Relaxed point defects in Ca2TiO4 (Pbca)

Each is one defect in a periodic cell, named by the atoms that it adds and removes. Nearby atoms may have rearranged, and its site needn't be the most stable one. Unless it was free, the lattice is the bulk crystal's, which may come from another functional.

O in place of one Ti atom (Ca32O65Ti15, charge -3, atomic moments summing to 0.9 μB), loosely relaxed in r2SCAN:
112
Lattice="-10.835 0 0 0 0 11.8822 -5.4175 10.78 0" pbc="T T T"
Ti -10.831 5.33 0.033
Ti -5.41 5.433 -0.001
Ti -8.122 8.072 0.022
Ti -13.534 8.092 0.117
O -14.571 9.578 0.123
Ti -5.42 0.019 0.17
O -4.347 1.602 0.238
O -9.622 1.657 0.208
O -9.196 4.34 0.182
O -3.849 4.34 0.204
O -9.715 6.962 0.316
O -4.305 7.007 0.295
O -9.285 9.684 0.328
Ca -2.301 0.081 1.671
Ca -8.413 0.28 1.708
Ca -5.515 2.919 1.742
Ca -5.393 8.603 1.689
Ca -10.949 2.62 1.772
Ca -13.456 5.472 1.79
Ca -8.043 5.505 1.776
Ca -10.891 8.253 1.791
O -7.837 2.736 1.979
O -2.451 2.682 1.965
O -11.118 5.166 1.977
O -5.73 5.264 1.969
O -13.208 7.937 2.023
O -7.752 8.084 1.974
O -11.296 10.685 1.992
O -0.123 0.073 2.254
O -5.168 2.683 4.012
O -3.004 5.239 4.037
O -8.432 5.304 4.047
O -10.505 7.892 4.001
O -5.074 8.014 4.003
O -8.535 10.755 3.95
Ca -5.505 0.276 4.143
O -10.504 2.654 4.097
Ca -5.35 5.55 4.145
Ca -8.179 8.217 4.15
O -13.755 10.768 4.051
Ca -2.822 2.797 4.173
Ca -8.163 2.873 4.184
Ca -10.768 5.459 4.167
Ca -13.582 8.306 4.183
Ca -10.655 0.157 4.337
O -6.643 9.596 5.649
O -12.43 6.952 5.711
O -6.996 6.953 5.72
O -11.958 9.62 5.696
O -1.533 1.487 5.768
O -6.979 1.596 5.751
O -11.965 4.24 5.796
O -6.545 4.299 5.757
Ti -8.215 10.772 5.813
Ti -10.838 8.038 5.919
Ti -5.426 8.056 5.92
Ti -10.819 2.698 6.012
Ti -5.447 2.741 5.995
Ti -8.136 5.396 5.994
Ti -2.707 5.369 5.96
Ti -13.491 10.776 6.025
O -4.299 1.153 6.112
O -9.278 9.183 6.106
O -3.834 3.813 6.202
O -9.723 6.478 6.201
O -4.284 6.519 6.162
O -14.719 9.268 6.16
O -9.637 1.153 6.29
O -9.255 3.821 6.271
Ca -5.714 10.618 7.516
Ca -13.466 7.935 7.713
Ca -10.729 10.535 7.731
Ca -8.082 2.457 7.774
Ca -2.685 2.49 7.752
Ca -10.901 5.184 7.797
Ca -5.478 5.301 7.777
Ca -8.076 7.968 7.751
O -7.628 0.04 7.885
O -2.603 0.019 7.874
O -5.729 2.816 7.903
O -13.241 5.497 7.889
O -7.801 5.546 7.906
O -11.107 8.148 7.87
O -5.729 8.176 7.865
O -11.19 2.702 7.955
O -15.361 10.772 9.422
O -5.845 10.576 9.842
O -8.404 2.837 9.918
O -3.13 2.847 9.912
O -13.676 8.032 9.931
O -5.217 0.038 9.967
O -10.521 5.561 9.956
O -5.109 5.655 9.95
O -8.511 8.177 9.969
Ca -8.187 5.252 10.14
Ca -2.78 5.312 10.147
Ca -10.811 2.16 10.247
Ca -5.416 2.468 10.151
Ca -10.835 7.872 10.16
Ca -5.217 8.143 10.192
Ca -13.241 10.46 10.178
Ca -8.256 10.583 10.197
O -1.71 1.206 11.638
O -11.928 3.779 11.605
O -6.508 3.874 11.616
O -6.979 1.159 11.715
O -7.041 6.519 11.708
O -11.912 9.168 11.724
O -6.65 9.233 11.704
Ti -2.712 2.682 11.849
O -12.385 6.454 11.76
Ti -8.175 2.704 11.851

O in place of one Ti atom (Ca32O65Ti15, charge +1, atomic moments summing to 0.8 μB), loosely relaxed in r2SCAN:
112
Lattice="-10.835 0 0 0 0 11.8822 -5.4175 10.78 0" pbc="T T T"
Ti -2.743 2.796 0.021
O -3.783 4.276 0.057
O -4.188 6.907 0.139
Ti -13.554 8.147 0.085
Ti -8.255 8.087 0.074
O -4.255 1.596 0.248
O -9.207 4.35 0.174
O -9.688 6.98 0.214
O -9.238 9.692 0.216
O -9.616 1.634 0.294
O -14.584 9.595 0.278
O -5.978 10.64 0.405
Ca -8.087 0.255 1.719
Ca -5.488 8.027 1.724
Ca -3.041 0.313 1.842
Ca -10.847 2.918 1.763
Ca -5.554 2.89 1.757
Ca -8.02 5.466 1.797
Ca -13.491 5.562 1.77
Ca -10.933 8.209 1.791
O -6.121 10.604 1.829
O -2.381 2.629 1.911
O -11.108 5.281 1.928
O -5.606 5.365 1.909
O -7.824 2.763 1.978
O -13.223 7.925 1.99
O -7.836 7.947 1.95
O -11.059 10.734 1.963
O -10.591 2.559 3.985
O -5.107 2.654 4.001
O -8.451 5.296 4.01
O -2.951 5.281 4.008
O -10.561 7.996 4.005
O -5.13 8 3.955
O -13.862 10.735 3.95
O -8.483 10.711 4.005
Ca -10.776 0.152 4.179
Ca -5.436 0.18 4.21
Ca -8.22 2.825 4.196
Ca -2.734 2.881 4.189
Ca -5.298 5.47 4.174
Ca -10.816 5.553 4.169
Ca -13.611 8.239 4.18
Ca -8.198 8.235 4.166
O -6.975 1.537 5.746
O -6.579 4.241 5.744
O -7 6.935 5.728
O -12.414 6.953 5.746
O -12.026 9.624 5.735
O -6.588 9.627 5.655
O -1.573 1.528 5.753
O -11.977 4.235 5.757
Ti -8.146 0.004 5.931
Ti -8.15 5.39 5.928
Ti -10.829 8.071 5.947
Ti -5.431 8.061 5.898
Ti -8.174 10.775 5.918
Ti -10.846 2.69 5.953
Ti -5.406 2.715 5.961
Ti -13.528 5.403 5.983
O -9.701 1.125 6.102
O -4.28 6.516 6.12
O -14.734 9.24 6.101
O -9.283 9.201 6.129
O -4.293 1.13 6.165
O -9.288 3.81 6.159
O -3.849 3.828 6.174
O -9.722 6.504 6.16
Ca -5.553 10.61 7.548
Ca -8.067 2.547 7.723
Ca -2.627 2.507 7.733
Ca -10.866 5.185 7.74
Ca -5.529 5.287 7.686
Ca -13.458 8.04 7.68
Ca -8.059 7.958 7.727
Ca -10.943 10.642 7.702
O -5.704 8.157 7.848
O -7.898 0.045 7.897
O -2.443 0.001 7.856
O -11.109 2.688 7.902
O -5.694 2.769 7.911
O -13.23 5.464 7.897
O -7.874 5.464 7.889
O -11.107 8.212 7.886
O -15.869 10.669 9.724
O -5.17 0.092 9.942
O -8.438 2.744 9.938
O -5.119 5.517 9.885
O -10.517 5.563 9.935
O -13.725 8.099 9.928
O -2.801 2.374 10.021
O -8.35 8.21 9.993
Ca -5.347 2.546 10.138
Ca -8.186 5.321 10.123
Ca -2.798 5.563 10.107
Ca -10.827 7.935 10.11
Ca -5.251 8.113 10.088
Ca -8.267 10.637 10.066
Ca -10.803 2.283 10.163
Ca -13.605 10.641 10.204
O -11.898 3.745 11.629
O -6.531 3.912 11.637
O -1.477 0.869 11.69
O -6.927 1.201 11.711
O -12.328 6.519 11.719
O -6.878 6.692 11.67
O -11.931 9.238 11.714
O -6.449 9.359 11.745
Ti -10.863 5.358 11.841
Ti -5.452 5.443 11.782
Ti -5.455 0.024 11.874
Ti -8.215 2.721 11.855

Ca in place of one O atom (Ca33O63Ti16, charge +2), loosely relaxed in r2SCAN:
112
Lattice="-10.835 0 0 0 0 11.8822 -5.4175 10.78 0" pbc="T T T"
O -6.952 1.089 0.044
Ti -2.727 2.737 0.049
O -4.217 1.532 0.128
O -9.395 4.128 0.13
Ti -5.45 5.367 0.063
O -9.608 6.875 0.077
O -3.882 4.219 0.195
O -4.221 6.903 0.209
O -14.627 9.684 0.252
Ca -5.54 2.757 1.736
Ca -11.085 3.258 1.734
Ca -8.135 5.533 1.724
Ca -13.487 5.635 1.726
Ca -5.509 8.248 1.73
Ca -12.958 10.248 1.74
Ca -2.724 0.047 1.757
Ca -10.762 8.021 1.763
O -2.462 2.675 1.947
O -11.087 5.503 1.919
O -7.963 8.093 1.878
O -10.738 10.573 1.936
O -7.932 2.77 1.992
O -5.748 5.274 1.952
O -13.182 7.981 1.957
O -5.758 10.661 1.977
Ca -9.447 1.205 2.521
O -10.462 2.66 3.863
O -13.826 10.567 3.861
O -5.198 2.534 3.97
O -3.048 5.402 3.958
O -8.369 5.486 3.997
O -10.514 8.032 4.043
O -5.308 8.086 4.006
O -8.236 10.637 4.042
Ca -5.197 0.019 4.198
Ca -2.85 2.813 4.168
Ca -7.998 3.131 4.219
Ca -10.732 5.613 4.205
Ca -5.421 5.599 4.171
Ca -13.688 8.113 4.192
Ca -8.162 8.148 4.19
Ca -5.712 10.61 4.284
O -12.02 4.207 5.63
O -7.059 1.569 5.719
O -1.568 1.561 5.68
O -6.57 4.26 5.7
O -12.021 9.649 5.704
Ti -10.82 2.659 5.829
O -12.368 6.909 5.762
O -6.953 6.918 5.84
Ti -8.165 0.013 5.853
Ti -5.446 2.688 5.917
Ti -2.716 5.372 5.872
O -9.781 1.066 5.963
Ti -8.136 5.434 6.031
Ti -10.862 8.123 5.984
Ti -5.404 8.066 6.029
O -6.645 9.559 5.992
Ti -2.731 0.017 6.057
O -4.283 1.146 6.133
O -3.897 3.831 6.082
O -9.297 3.865 6.056
O -4.252 6.537 6.11
O -14.714 9.212 6.092
O -9.663 6.58 6.24
O -9.331 9.291 6.203
Ca -2.566 2.664 7.648
Ca -10.949 5.219 7.632
Ca -8.127 2.594 7.709
Ca -5.452 5.212 7.677
Ca -13.532 7.944 7.695
Ca -7.992 8.043 7.674
Ca -11.046 10.732 7.663
O -7.999 0.098 7.817
O -11.016 2.755 7.802
Ca -5.37 10.686 7.761
O -2.359 0.191 7.924
O -5.752 2.737 7.852
O -7.82 5.321 7.904
O -13.301 5.355 7.851
O -5.597 8.106 7.938
O -11.212 8.245 7.899
O -10.532 5.398 9.847
O -5.246 0.15 9.884
O -2.938 2.714 9.897
O -5.166 5.377 9.93
O -8.309 7.924 9.864
O -13.904 8.219 9.922
O -10.47 0.272 10.007
O -8.432 2.504 10.008
Ca -8.147 0.003 10.127
Ca -2.827 0.193 10.094
Ca -10.819 2.647 10.087
Ca -5.31 2.676 10.074
Ca -2.82 5.192 10.092
Ca -8.177 5.414 10.109
Ca -5.414 7.784 10.114
Ca -10.688 8.06 10.074
O -12.377 6.575 11.53
O -6.474 9.176 11.625
O -1.475 1.211 11.727
O -6.56 3.783 11.685
O -12.066 3.94 11.652
Ti -10.863 5.465 11.705
O -6.923 6.536 11.729
O -11.928 9.203 11.709
Ti -5.38 0.012 11.801
Ti -0.023 0.008 11.834
Ti -13.581 8.097 11.753
Ti -8.085 8.131 11.798
O -9.205 9.644 11.792
Ti -8.134 2.716 11.873

Ca in place of one O atom (Ca33O63Ti16, charge +4), relaxed in r2SCAN:
112
Lattice="-10.835 0 0 0 0 11.8822 -5.4175 10.78 0" pbc="T T T"
O -11.933 3.878 0.001
Ti -8.138 8.044 0.016
Ti -2.772 2.745 0.056
O -9.136 4.335 0.056
Ti -5.332 5.49 0.106
O -9.661 6.972 0.111
O -14.733 9.658 0.068
O -4.35 1.691 0.227
O -9.321 9.652 0.168
O -4.3 6.982 0.326
O -3.684 4.412 0.43
Ca -2.599 0.088 1.73
Ca -13.129 5.885 1.716
Ca -10.831 8.281 1.746
O -0.09 0.101 1.848
Ca -6.043 2.192 1.786
O -8.274 2.487 1.842
Ca -10.86 2.628 1.779
O -5.974 4.739 1.757
Ca -8.242 5.562 1.776
Ca -5.469 8.448 1.754
Ca -13.579 10.674 1.808
O -10.889 5.495 1.926
O -7.854 8.037 1.941
O -13.235 8.201 1.875
O -11.171 10.672 1.907
O -2.397 2.5 2.01
Ca -4.064 3.895 2.664
O -5.173 2.368 3.84
O -3.155 5.591 3.779
O -10.731 2.502 4.033
O -8.316 5.268 3.986
O -10.532 8.08 3.986
O -5.249 8.167 3.963
O -13.851 10.693 4.045
O -8.204 10.729 3.996
Ca -5.712 5.823 4.148
Ca -10.789 0.034 4.229
Ca -8.349 2.727 4.182
Ca -10.677 5.523 4.181
Ca -13.702 8.193 4.184
Ca -8.145 8.307 4.193
Ca -10.681 10.738 4.187
Ca -2.456 2.307 4.286
O -12.016 4.243 5.617
O -6.964 1.573 5.729
O -3.771 3.736 5.699
O -6.486 4.254 5.697
Ti -2.774 5.334 5.721
O -12.394 6.88 5.683
O -7.003 6.946 5.703
Ti -5.412 2.685 5.791
O -12.014 9.609 5.787
Ti -10.871 8.055 5.91
O -6.602 9.569 5.88
Ti -8.112 0.015 5.976
O -1.473 1.431 6.032
Ti -10.825 2.699 6.013
Ti -8.13 5.379 5.954
O -4.303 6.515 5.993
Ti -5.426 8.082 6.031
O -4.225 1.115 6.068
O -9.265 3.824 6.102
O -9.674 6.51 6.124
O -9.326 9.217 6.127
Ti -8.149 10.721 6.094
O -9.643 1.191 6.169
O -14.735 9.25 6.228
Ca -11.063 5.336 7.624
Ca -5.534 10.736 7.639
Ca -7.902 2.675 7.688
Ca -2.813 2.728 7.659
Ca -5.421 5.287 7.702
Ca -13.518 7.842 7.65
Ca -8.071 7.929 7.668
Ca -10.878 10.64 7.681
O -5.42 2.821 7.767
O -2.683 5.328 7.776
O -7.776 5.411 7.84
O -7.785 0.199 7.913
O -11.188 2.921 7.877
O -5.682 7.893 7.907
O -11.152 8.039 7.874
O -7.949 10.72 7.957
O -16.099 10.59 9.841
O -5.088 0.179 9.922
O -10.648 5.394 9.892
O -13.937 7.977 9.904
O -8.319 8.098 9.931
Ca -5.385 2.603 10.017
Ca -11.2 2.737 10.044
O -2.879 2.938 10.014
O -7.788 3.056 9.99
Ca -8.185 5.395 10.039
Ca -2.794 5.338 10.104
Ca -10.746 7.897 10.076
Ca -5.431 8.132 10.11
Ca -8.178 10.555 10.124
Ca -13.652 10.679 10.064
O -5.273 5.058 10.174
O -9.795 1.637 11.53
O -12.054 9.33 11.475
O -1.595 1.184 11.632
O -12.321 6.634 11.627
Ti -0.076 0.015 11.74
O -6.973 1.257 11.72
Ti -8.336 2.631 11.75
Ti -5.41 0.001 11.774
Ti -10.786 5.36 11.833
O -6.943 6.499 11.752
Ti -13.524 8.162 11.76
O -6.64 9.297 11.754

Ca in place of one O atom (Ca33O63Ti16, charge +3, atomic moments summing to 0.5 μB), loosely relaxed in r2SCAN:
112
Lattice="-10.835 0 0 0 0 11.8822 -5.4175 10.78 0" pbc="T T T"
Ti -2.724 2.729 0.046
O -6.986 1.082 0.054
O -4.234 1.547 0.114
O -9.401 4.108 0.144
Ti -5.421 5.393 0.067
O -9.619 6.879 0.08
O -3.878 4.237 0.193
O -4.239 6.943 0.225
O -14.607 9.758 0.273
Ca -8.134 5.539 1.731
Ca -13.485 5.639 1.736
Ca -2.739 0.047 1.766
Ca -5.506 2.767 1.752
Ca -11.108 3.274 1.761
Ca -10.759 8.011 1.781
Ca -5.536 8.239 1.753
Ca -12.919 10.239 1.783
O -2.481 2.665 1.942
O -5.746 5.264 1.943
O -11.087 5.508 1.922
O -13.182 7.984 1.949
O -7.964 8.099 1.865
O -10.715 10.578 1.927
O -5.759 10.662 1.947
O -7.932 2.735 1.968
Ca -9.451 1.185 2.526
O -10.456 2.644 3.854
O -13.842 10.566 3.86
O -5.203 2.536 3.97
O -3.048 5.404 3.955
O -8.361 5.484 3.993
O -10.512 8.032 4.045
O -5.32 8.089 4.007
O -8.228 10.631 4.042
Ca -5.186 0.013 4.204
Ca -2.853 2.809 4.176
Ca -7.997 3.125 4.215
Ca -10.725 5.612 4.218
Ca -5.422 5.595 4.177
Ca -13.693 8.11 4.2
Ca -8.16 8.145 4.198
Ca -5.714 10.601 4.29
O -12.022 4.199 5.628
O -7.061 1.568 5.72
O -1.566 1.557 5.681
O -6.574 4.256 5.7
O -12.027 9.648 5.697
Ti -10.816 2.654 5.826
O -12.366 6.906 5.764
O -6.952 6.912 5.85
Ti -8.165 0.013 5.858
Ti -5.446 2.688 5.917
Ti -2.714 5.372 5.869
O -9.783 1.062 5.962
O -9.301 3.863 6.044
Ti -8.135 5.431 6.033
Ti -10.863 8.125 5.984
Ti -5.405 8.064 6.035
O -6.647 9.557 6.001
Ti -2.727 0.019 6.059
O -4.279 1.148 6.127
O -3.902 3.835 6.08
O -4.251 6.539 6.108
O -14.718 9.211 6.092
O -9.659 6.583 6.24
O -9.336 9.296 6.2
Ca -2.562 2.669 7.636
Ca -10.946 5.217 7.626
Ca -8.128 2.6 7.707
Ca -5.45 5.211 7.672
Ca -13.533 7.945 7.694
Ca -7.995 8.051 7.67
Ca -11.043 10.735 7.654
O -8.001 0.096 7.814
O -11.009 2.751 7.801
O -13.299 5.354 7.847
Ca -16.205 10.692 7.761
O -2.359 0.192 7.928
O -5.754 2.735 7.85
O -7.825 5.298 7.905
O -5.596 8.103 7.941
O -11.217 8.249 7.898
O -5.262 0.16 9.889
O -2.929 2.716 9.899
O -10.542 5.389 9.858
O -5.154 5.381 9.941
O -8.318 7.899 9.865
O -13.908 8.234 9.939
O -10.448 0.282 10.026
O -8.438 2.477 10.03
Ca -2.837 0.209 10.084
Ca -10.824 2.656 10.072
Ca -5.294 2.689 10.053
Ca -2.804 5.188 10.081
Ca -8.18 5.42 10.102
Ca -5.411 7.771 10.1
Ca -10.702 8.05 10.062
Ca -13.54 10.767 10.104
O -12.379 6.584 11.535
O -6.492 9.188 11.589
O -1.46 1.218 11.729
O -6.579 3.812 11.663
O -12.07 3.938 11.662
Ti -10.864 5.456 11.711
O -6.92 6.539 11.732
O -11.936 9.217 11.71
Ti -5.377 0.009 11.798
Ti -13.569 8.106 11.762
Ti -8.113 8.113 11.79
O -9.203 9.645 11.778
Ti -5.465 10.718 11.817
Ti -8.066 2.736 11.867

Ca in place of one Ti atom (Ca33O64Ti15, charge -2), loosely relaxed in r2SCAN:
112
Lattice="-10.835 0 0 0 0 11.8822 -5.4175 10.78 0" pbc="T T T"
Ti -5.415 0 0
Ti -8.105 2.733 0.028
Ti -5.411 5.414 0.007
Ti -13.51 8.087 0.091
O -4.355 1.61 0.194
O -9.208 4.316 0.184
O -3.857 4.322 0.215
O -9.759 6.929 0.192
O -4.284 6.997 0.225
O -9.26 9.657 0.219
O -14.456 9.617 0.344
O -9.61 1.746 0.369
Ca -2.687 0.209 1.775
Ca -8.022 0.281 1.777
Ca -10.981 2.865 1.798
Ca -5.394 2.932 1.771
Ca -13.451 5.498 1.768
Ca -8.051 5.517 1.776
Ca -10.813 8.256 1.765
Ca -5.563 8.279 1.768
O -2.489 2.653 1.943
O -7.915 7.957 1.941
O -7.704 2.714 1.988
O -11.107 5.232 1.959
O -5.696 5.374 1.966
O -13.119 7.864 1.989
O -11.111 10.705 1.957
O -5.925 10.569 2.187
O -10.524 2.625 4.022
O -5.1 2.645 4.018
O -8.437 5.287 4.011
O -3.012 5.274 4.007
O -10.507 7.97 4.001
O -5.09 7.973 3.994
O -13.785 10.731 3.996
O -8.529 10.733 4.023
Ca -13.591 8.266 4.148
Ca -10.723 0.143 4.218
Ca -5.418 0.22 4.174
Ca -2.773 2.843 4.184
Ca -8.174 2.867 4.182
Ca -10.769 5.539 4.166
Ca -5.341 5.547 4.173
Ca -8.18 8.277 4.159
O -1.546 1.531 5.738
O -6.965 1.568 5.714
O -11.974 4.255 5.72
O -6.554 4.266 5.72
O -12.409 6.949 5.689
O -6.985 6.948 5.689
O -11.972 9.628 5.694
O -6.603 9.615 5.676
Ti -13.542 5.389 5.939
Ti -8.124 5.389 5.941
Ti -10.832 8.069 5.918
Ti -5.422 8.08 5.921
Ti -8.15 10.778 5.916
Ti -8.099 0 5.964
Ti -10.827 2.699 5.959
Ti -5.417 2.709 5.962
O -14.703 9.247 6.142
O -4.277 1.15 6.186
O -9.646 1.164 6.205
O -9.263 3.831 6.19
O -3.839 3.828 6.188
O -9.694 6.512 6.159
O -4.275 6.524 6.158
O -9.284 9.21 6.165
Ca -8.069 2.5 7.721
Ca -2.657 2.513 7.731
Ca -10.91 5.233 7.707
Ca -5.479 5.24 7.713
Ca -13.478 7.932 7.695
Ca -8.074 7.911 7.698
Ca -10.831 10.559 7.707
Ca -5.525 10.635 7.662
O -7.719 0.046 7.855
O -2.464 0.047 7.883
O -11.159 2.807 7.886
O -5.741 2.809 7.879
O -13.239 5.503 7.872
O -7.811 5.492 7.87
O -11.15 8.133 7.862
O -5.724 8.153 7.859
O -10.32 0.212 9.691
O -5.141 0.072 9.924
O -8.331 2.824 9.938
O -3.129 2.913 9.891
O -10.554 5.403 9.915
O -5.142 5.545 9.921
O -13.759 8.123 9.936
O -8.546 8.065 9.892
Ca -10.681 2.502 10.111
Ca -5.435 2.522 10.115
Ca -8.199 5.261 10.104
Ca -2.797 5.279 10.112
Ca -10.854 7.846 10.109
Ca -5.267 7.911 10.082
Ca -8.231 10.498 10.102
Ca -13.56 10.568 10.104
O -1.796 1.159 11.536
O -6.639 9.033 11.51
O -6.99 1.122 11.662
O -11.965 3.78 11.656
O -6.491 3.849 11.688
O -12.392 6.455 11.665
O -7.042 6.462 11.696
O -11.896 9.168 11.686
Ti -2.737 2.691 11.789
Ca -10.833 0 11.879
Ti -10.837 5.364 11.874
Ti -8.144 8.045 11.851

Ca in place of one Ti atom (Ca33O64Ti15, charge -1, atomic moments summing to 0.9 μB), loosely relaxed in r2SCAN:
112
Lattice="-10.835 0 0 0 0 11.8822 -5.4175 10.78 0" pbc="T T T"
Ti -5.415 0 0
Ti -8.108 2.731 0.044
Ti -5.413 5.4 0.001
Ti -13.513 8.078 0.096
O -4.342 1.601 0.19
O -9.216 4.311 0.186
O -3.861 4.31 0.216
O -9.75 6.934 0.185
O -4.275 6.979 0.21
O -9.266 9.65 0.202
O -9.618 1.733 0.393
O -14.474 9.615 0.359
Ca -2.768 0.232 1.749
Ca -5.564 8.19 1.747
Ca -7.987 0.269 1.78
Ca -10.977 2.908 1.8
Ca -5.39 2.926 1.773
Ca -13.453 5.492 1.768
Ca -8.051 5.518 1.775
Ca -10.814 8.249 1.767
O -2.481 2.645 1.94
O -7.911 7.972 1.931
O -7.702 2.715 1.99
O -11.102 5.257 1.961
O -5.692 5.387 1.962
O -13.129 7.868 1.988
O -11.082 10.703 1.961
O -5.953 10.547 2.161
O -10.532 2.609 4.016
O -5.105 2.634 4.017
O -8.433 5.295 4.01
O -3.008 5.276 4.008
O -10.51 7.989 4.004
O -5.112 7.994 3.984
O -13.804 10.725 3.992
O -8.475 10.733 4.008
Ca -10.725 0.149 4.24
Ca -5.392 0.2 4.181
Ca -2.777 2.841 4.183
Ca -8.173 2.868 4.18
Ca -5.341 5.545 4.172
Ca -10.768 5.551 4.17
Ca -13.598 8.251 4.15
Ca -8.182 8.269 4.157
O -1.544 1.534 5.744
O -6.967 1.558 5.72
O -11.973 4.25 5.726
O -6.556 4.26 5.719
O -12.404 6.947 5.693
O -6.983 6.95 5.699
O -11.981 9.631 5.704
O -6.594 9.623 5.691
Ti -2.727 0.001 5.929
Ti -13.542 5.389 5.939
Ti -8.124 5.389 5.94
Ti -10.832 8.071 5.923
Ti -5.422 8.074 5.925
Ti -10.827 2.704 5.955
Ti -5.417 2.707 5.957
Ti -13.522 10.778 5.951
O -14.705 9.244 6.136
O -4.268 1.147 6.175
O -9.655 1.156 6.19
O -9.265 3.828 6.18
O -3.845 3.83 6.186
O -9.692 6.518 6.161
O -4.275 6.529 6.153
O -9.282 9.22 6.16
Ca -5.523 10.63 7.64
Ca -8.067 2.508 7.722
Ca -2.65 2.527 7.729
Ca -10.909 5.234 7.707
Ca -5.479 5.228 7.71
Ca -13.473 7.935 7.696
Ca -8.076 7.91 7.699
Ca -10.857 10.578 7.698
O -7.773 0.046 7.872
O -2.445 0.053 7.889
O -11.137 2.786 7.896
O -5.738 2.79 7.876
O -13.242 5.501 7.872
O -7.815 5.484 7.869
O -11.145 8.144 7.862
O -5.716 8.169 7.864
O -10.293 0.234 9.717
O -5.169 0.075 9.92
O -8.336 2.808 9.948
O -3.12 2.91 9.892
O -10.558 5.39 9.918
O -5.147 5.52 9.919
O -13.768 8.133 9.939
O -8.547 8.064 9.889
Ca -5.435 2.53 10.113
Ca -10.683 2.59 10.132
Ca -8.198 5.26 10.105
Ca -2.796 5.286 10.112
Ca -10.858 7.852 10.107
Ca -5.272 7.869 10.08
Ca -13.48 10.545 10.13
Ca -8.264 10.509 10.099
O -1.776 1.161 11.521
O -6.631 9.045 11.486
O -6.984 1.127 11.678
O -11.974 3.798 11.671
O -6.499 3.845 11.696
O -12.389 6.468 11.664
O -7.034 6.467 11.693
O -11.908 9.177 11.689
Ti -2.735 2.7 11.784
Ti -8.14 8.047 11.835
Ca -10.833 0 11.88
Ti -10.835 5.378 11.88

Ti in place of one O atom (Ca32O63Ti17, charge +4), loosely relaxed in r2SCAN:
112
Lattice="-10.835 0 0 0 0 11.8822 -5.4175 10.78 0" pbc="T T T"
O -9.75 1.579 0.003
O -6.571 3.824 0.019
Ti -5.403 5.339 0.026
O -6.88 6.512 0.039
O -9.281 4.269 0.086
Ti -8.126 8.076 0.092
O -14.746 9.666 0.085
O -4.324 1.641 0.244
O -9.634 6.937 0.198
O -4.213 6.929 0.22
O -9.302 9.635 0.186
O -3.729 4.357 0.521
Ca -6.021 2.239 1.709
Ca -13.214 6.011 1.693
Ca -10.878 8.333 1.735
Ca -5.454 8.32 1.73
Ca -2.653 0.159 1.756
Ca -10.871 2.745 1.772
Ca -8.302 5.524 1.763
Ca -13.597 10.757 1.776
O -0.221 0.021 1.901
O -10.988 5.382 1.939
O -13.264 8.253 1.927
O -8.223 2.532 1.951
O -2.462 2.615 2.046
O -7.848 8.069 1.984
O -11.15 10.724 1.954
Ti -3.929 3.829 2.486
O -3.253 5.073 3.586
O -4.891 2.772 3.655
O -2.817 0.008 4.029
O -8.327 5.25 3.986
O -10.498 8.132 3.968
O -5.197 8.084 3.99
O -13.911 10.737 4.038
O -10.74 2.587 4.063
Ca -10.84 0.101 4.201
Ca -8.363 2.747 4.201
Ca -10.72 5.441 4.199
Ca -5.559 5.668 4.229
Ca -13.664 8.345 4.195
Ca -8.133 8.255 4.199
Ca -10.682 10.776 4.204
Ca -2.491 2.521 4.41
O -12.398 6.865 5.548
O -6.855 1.544 5.577
O -12.046 4.229 5.705
O -6.949 6.899 5.729
O -12.046 9.577 5.742
O -6.526 4.223 5.759
O -6.617 9.554 5.848
Ti -8.085 0.051 5.941
Ti -8.118 5.389 5.927
Ti -10.857 8.041 5.854
O -4.203 1.193 6.043
O -1.424 1.412 6.014
Ti -5.395 2.717 6.044
O -4.234 6.51 5.997
Ti -5.389 8.101 5.979
Ti -8.135 10.716 6.022
Ti -10.826 2.707 6.058
O -3.804 3.818 6.125
O -9.313 3.88 6.127
Ti -13.528 5.375 6.09
O -9.653 6.546 6.062
O -9.336 9.255 6.112
O -9.577 1.254 6.227
O -14.748 9.299 6.202
Ca -8.037 2.624 7.672
Ca -10.825 5.324 7.705
Ca -5.521 5.414 7.718
Ca -8.076 7.926 7.681
Ca -13.417 8.076 7.682
Ca -10.831 10.602 7.697
Ca -5.519 10.7 7.655
Ca -2.689 2.498 7.794
O -11.078 8.072 7.85
O -2.55 0.003 7.942
O -7.744 0.117 7.867
O -5.651 2.718 7.855
O -11.177 2.911 7.936
O -7.868 5.431 7.879
O -13.264 5.559 7.882
O -5.675 7.931 7.888
O -10.676 0.031 9.867
O -5.054 0.163 9.927
O -8.308 2.761 9.895
O -10.534 5.477 9.92
O -13.914 8.144 9.879
O -3.107 2.952 10.001
O -5.161 5.276 10.016
O -8.269 8.015 9.964
Ca -8.275 0.023 10.076
Ca -5.471 2.616 10.134
Ca -10.764 2.69 10.103
Ca -2.785 5.34 10.149
Ca -8.168 5.393 10.139
Ca -10.702 7.908 10.109
Ca -5.434 8.014 10.133
Ca -8.117 10.518 10.142
O -12.004 9.293 11.54
O -12.317 6.651 11.612
O -6.992 1.17 11.716
O -1.62 1.198 11.659
O -12.001 3.879 11.711
Ti -13.581 8.181 11.726
O -6.614 9.275 11.716
Ti -0.055 0.051 11.822
Ti -8.219 2.707 11.824
Ti -2.765 2.704 11.821
Ti -10.849 5.385 11.829
Ti -10.836 10.77 11.762
